Relaxed crystal structures

Ca4Ni3C4N (C2/m), relaxed in r2SCAN:
{"group": "C2/m", "cell": {"a": 10.985, "b": 3.724, "c": 9.769, "beta": 113.02}, "sites": [["Ca", "4i", 0.1003, 0, 0.4014], ["Ca", "4i", 0.2603, 0, 0.8383], ["Ni", "2a", 0, 0, 0], ["Ni", "4i", 0.4561, 0, 0.1598], ["C", "4i", 0.3269, 0, 0.386], ["C", "4i", 0.3964, 0, 0.3049], ["N", "2b", 0, 0.5, 0]]}

Ce3Ni2Sn7 (Cmmm), relaxed in r2SCAN:
{"group": "Cmmm", "cell": {"a": 4.601, "b": 27.496, "c": 4.581}, "sites": [["Ce", "2a", 0, 0, 0], ["Ce", "4j", 0, 0.3153, 0.5], ["Ni", "4i", 0, 0.1279, 0], ["Sn", "2c", 0.5, 0, 0.5], ["Sn", "4i", 0, 0.2184, 0], ["Sn", "4i", 0, 0.4105, 0], ["Sn", "4j", 0, 0.089, 0.5]]}

GdNi9In2 (P4/mbm), relaxed in r2SCAN:
{"group": "P4/mbm", "cell": {"a": 8.155, "c": 4.853}, "sites": [["Gd", "2a", 0, 0, 0], ["Ni", "2c", 0, 0.5, 0.5], ["Ni", "8j", 0.0649, 0.207, 0.5], ["Ni", "8k", 0.1761, 0.6761, 0.2525], ["In", "4g", 0.3754, 0.8754, 0]]}

Ce11Ni4In9 (Cmmm), relaxed in r2SCAN:
{"group": "Cmmm", "cell": {"a": 14.845, "b": 22.118, "c": 3.769}, "sites": [["Ce", "2a", 0, 0, 0], ["Ce", "4g", 0.3153, 0, 0], ["Ce", "4i", 0, 0.1562, 0], ["Ce", "4i", 0, 0.3752, 0], ["Ce", "8p", 0.2475, 0.1705, 0], ["Ni", "8q", 0.1546, 0.3999, 0.5], ["In", "2c", 0.5, 0, 0.5], ["In", "8q", 0.1009, 0.264, 0.5], ["In", "8q", 0.1535, 0.0688, 0.5]]}
